Relaxed surfaces of Sr3Cu4Pd2As6 (I-4m2)

Miller indices refer to the conventional cell with roughly a = 4.3 Å, c = 30.5 Å. A slab's termination, or an adsorbate's site, needn't be the most stable one. Unless it was free, the lattice is the bulk crystal's, which may come from another functional.

A (109) slab (24 As, 16 Cu, 8 Pd and 12 Sr atoms), relaxed in r2SCAN with the first 30 atoms held:
60
Lattice="4.2768 0 0 -2.1384 24.8637 0 0 0 24.8882" pbc="T T F"
Pd 0 0.043 10.412
Cu 2.138 8.33 10.41
Pd 0 16.616 10.408
As 0 14.118 10.731
As 2.138 22.415 10.743
As 2.138 5.859 10.766
Sr 0 3.367 11.098
Sr 2.138 11.637 11.076
Sr 0 19.934 11.087
As 2.138 0.886 11.442
As 0 9.146 11.407
As 2.138 17.453 11.431
Cu 0 6.675 11.764
Cu 2.138 14.955 11.755
Cu 0 23.258 11.773
Cu 2.138 5.019 13.118
Pd 0 13.306 13.116
Pd 2.138 21.597 13.12
As 0 10.807 13.439
As 2.138 2.548 13.474
As 2.138 19.105 13.45
Sr 0 0.057 13.805
Sr 2.138 8.327 13.784
Sr 0 16.624 13.795
As 0 5.835 14.115
As 2.138 14.142 14.139
As 0 22.44 14.15
Cu 0 3.364 14.471
Cu 2.138 11.645 14.463
Cu 0 19.947 14.48
As 0 0.882 8.005
As 0 17.398 7.974
As 2.138 9.116 8.081
Pd 0 3.389 8.171
Cu 2.138 11.496 8.19
Pd 0 19.91 8.151
Cu 2.138 18.428 8.312
Cu 2.138 1.908 8.369
Sr 0 6.856 8.413
Sr 2.138 15.082 8.378
Sr 0 23.427 8.37
As 2.138 4.486 8.51
As 0 12.63 8.583
As 2.138 21.007 8.55
Cu 0 10.141 8.7
Pd 0 9.942 15.896
Pd 2.138 18.253 15.899
Cu 2.138 1.666 16.001
As 0 7.383 16.29
As 2.138 15.676 16.301
As 0 23.998 16.271
Sr 2.138 4.933 16.47
Sr 0 13.238 16.503
Sr 2.138 21.549 16.5
Cu 0 0.275 16.668
Cu 2.138 8.508 16.674
Cu 0 16.809 16.687
As 0 2.641 16.81
As 2.138 10.928 16.796
As 0 19.233 16.813

A (107) slab (24 As, 16 Cu, 8 Pd and 12 Sr atoms), relaxed in r2SCAN with the first 24 atoms held:
60
Lattice="4.2768 0 0 -2.1384 21.7228 0 0 0 28.0758" pbc="T T F"
Cu 2.138 17.96 11.711
As 2.138 8.811 11.864
As 0 12.152 12.09
Pd 0 2.997 12.237
Sr 0 6.38 12.503
Cu 0 9.745 12.752
As 0 0.565 12.876
As 2.138 3.962 13.154
Pd 0 16.493 13.266
Sr 0 19.869 13.527
Cu 2.138 1.53 13.793
As 0 14.054 13.899
As 2.138 17.45 14.177
Cu 2.138 8.271 14.301
Sr 2.138 11.636 14.55
Cu 2.138 15.013 14.81
As 2.138 5.864 14.963
As 0 9.205 15.189
Pd 0 0.05 15.336
Sr 0 3.433 15.602
Cu 0 6.798 15.851
As 2.138 19.341 15.975
As 2.138 1.015 16.254
Pd 0 13.545 16.366
As 0 20.21 7.926
Sr 2.138 17.702 8.316
Cu 2.138 14.128 8.497
Cu 2.138 20.783 8.648
As 0 15.303 8.652
As 2.138 11.73 8.817
Cu 0 12.863 8.959
Sr 0 9.532 9.393
Pd 0 6.023 9.595
As 0 3.517 9.769
As 2.138 7.164 9.783
Cu 2.138 4.573 10.043
Sr 2.138 1.151 10.198
Pd 0 19.332 10.379
As 0 16.897 10.727
As 2.138 20.432 11.061
Cu 2.138 11.259 11.245
Sr 2.138 14.504 11.419
Sr 0 16.896 16.561
Cu 0 20.276 16.894
As 0 11.101 16.978
As 2.138 14.505 17.32
Cu 2.138 5.291 17.591
Sr 2.138 8.662 17.885
Cu 2.138 12.037 17.929
As 2.138 2.809 18.187
As 0 6.34 18.239
Cu 0 3.98 18.43
Pd 2.138 18.781 18.48
Sr 0 0.41 18.711
As 2.138 16.283 19.243
As 0 19.88 19.3
Pd 0 10.853 19.39
Cu 0 17.46 19.44
Sr 0 13.929 19.79
As 2.138 11.482 20.328

A (001) slab (12 As, 8 Cu, 4 Pd and 6 Sr atoms), relaxed in r2SCAN with the first 12 atoms held:
30
Lattice="6.0483 0 0 0 6.0483 0 0 0 31.1422" pbc="T T F"
Sr 3.024 0 12.92
Sr 0 3.024 12.92
As 0 0 14.223
As 3.024 3.024 14.223
Cu 1.512 1.512 15.546
Cu 4.536 4.536 15.546
Pd 4.536 1.512 15.555
Pd 1.512 4.536 15.555
As 3.024 0 16.876
As 0 3.024 16.876
Sr 0 0 18.181
Sr 3.024 3.024 18.181
Sr 0 0 8.121
As 3.024 0 9.089
As 0 3.024 9.098
Cu 1.599 1.595 10.344
Cu 4.439 1.605 10.33
Cu 1.609 4.443 10.33
Cu 4.45 4.454 10.344
As 0 0 11.672
As 3.024 3.024 11.727
As 3.024 0 19.451
As 0 3.024 19.471
Pd 1.519 1.506 20.786
Cu 4.494 1.47 20.829
Pd 4.53 4.542 20.786
Cu 1.554 4.578 20.829
As 0 0 22.133
As 3.024 3.024 22.132
Sr 0 3.024 23.125

A (116) slab (24 As, 16 Cu, 8 Pd and 12 Sr atoms), relaxed in r2SCAN:
60
Lattice="6.0483 0 0 0 18.1693 0 0 0 24.5936" pbc="T T F"
As 5.984 9.444 7.549
As 5.98 15.558 7.531
As 0.006 3.298 7.724
Sr 2.999 10.538 8.267
Sr 2.987 16.655 8.341
Sr 3.038 4.454 8.394
Pd 1.329 7.645 8.601
Pd 1.291 13.734 8.566
Cu 4.759 13.782 8.636
Cu 4.762 7.688 8.703
Cu 1.285 1.576 8.789
Cu 4.761 1.593 8.811
As 0.008 11.613 8.824
As 0.039 5.539 8.929
As 6.031 17.711 8.885
As 3.026 13.929 10.222
As 3.026 7.902 10.305
As 3.013 1.795 10.365
Cu 1.437 12.071 10.818
Pd 4.659 12.087 10.835
Cu 1.441 6.012 10.922
Pd 4.659 6.054 10.949
Cu 1.327 18.139 10.962
Cu 4.697 18.158 10.968
Sr 0.027 9.151 11.09
Sr 0.004 15.223 11.06
Sr 0.004 3.126 11.209
As 3.038 10.292 11.566
As 3.023 16.387 11.551
As 3.03 4.235 11.677
As 0.006 12.473 12.916
As 6.047 0.322 13.043
As 0.014 6.417 13.027
Sr 3.028 13.582 13.384
Sr 3.028 1.485 13.533
Sr 3.051 7.557 13.504
Pd 1.635 10.655 13.645
Cu 1.673 16.72 13.626
Cu 4.351 16.738 13.632
Cu 4.465 10.697 13.672
Pd 1.635 4.622 13.758
Cu 4.461 4.637 13.776
As 6.037 14.913 14.228
As 0.002 8.807 14.289
As 0.002 2.78 14.372
As 3.063 11.169 15.665
As 3.006 17.166 15.708
As 3.032 5.095 15.769
Cu 1.737 15.115 15.783
Cu 4.309 15.132 15.805
Cu 1.738 9.021 15.891
Cu 1.735 2.926 15.957
Pd 4.316 2.974 16.027
Pd 4.353 9.063 15.993
Sr 0.013 12.254 16.199
Sr 6.011 0.054 16.253
Sr 6.023 6.171 16.326
As 3.03 13.41 16.87
As 2.96 7.264 17.045
As 2.955 1.15 17.063
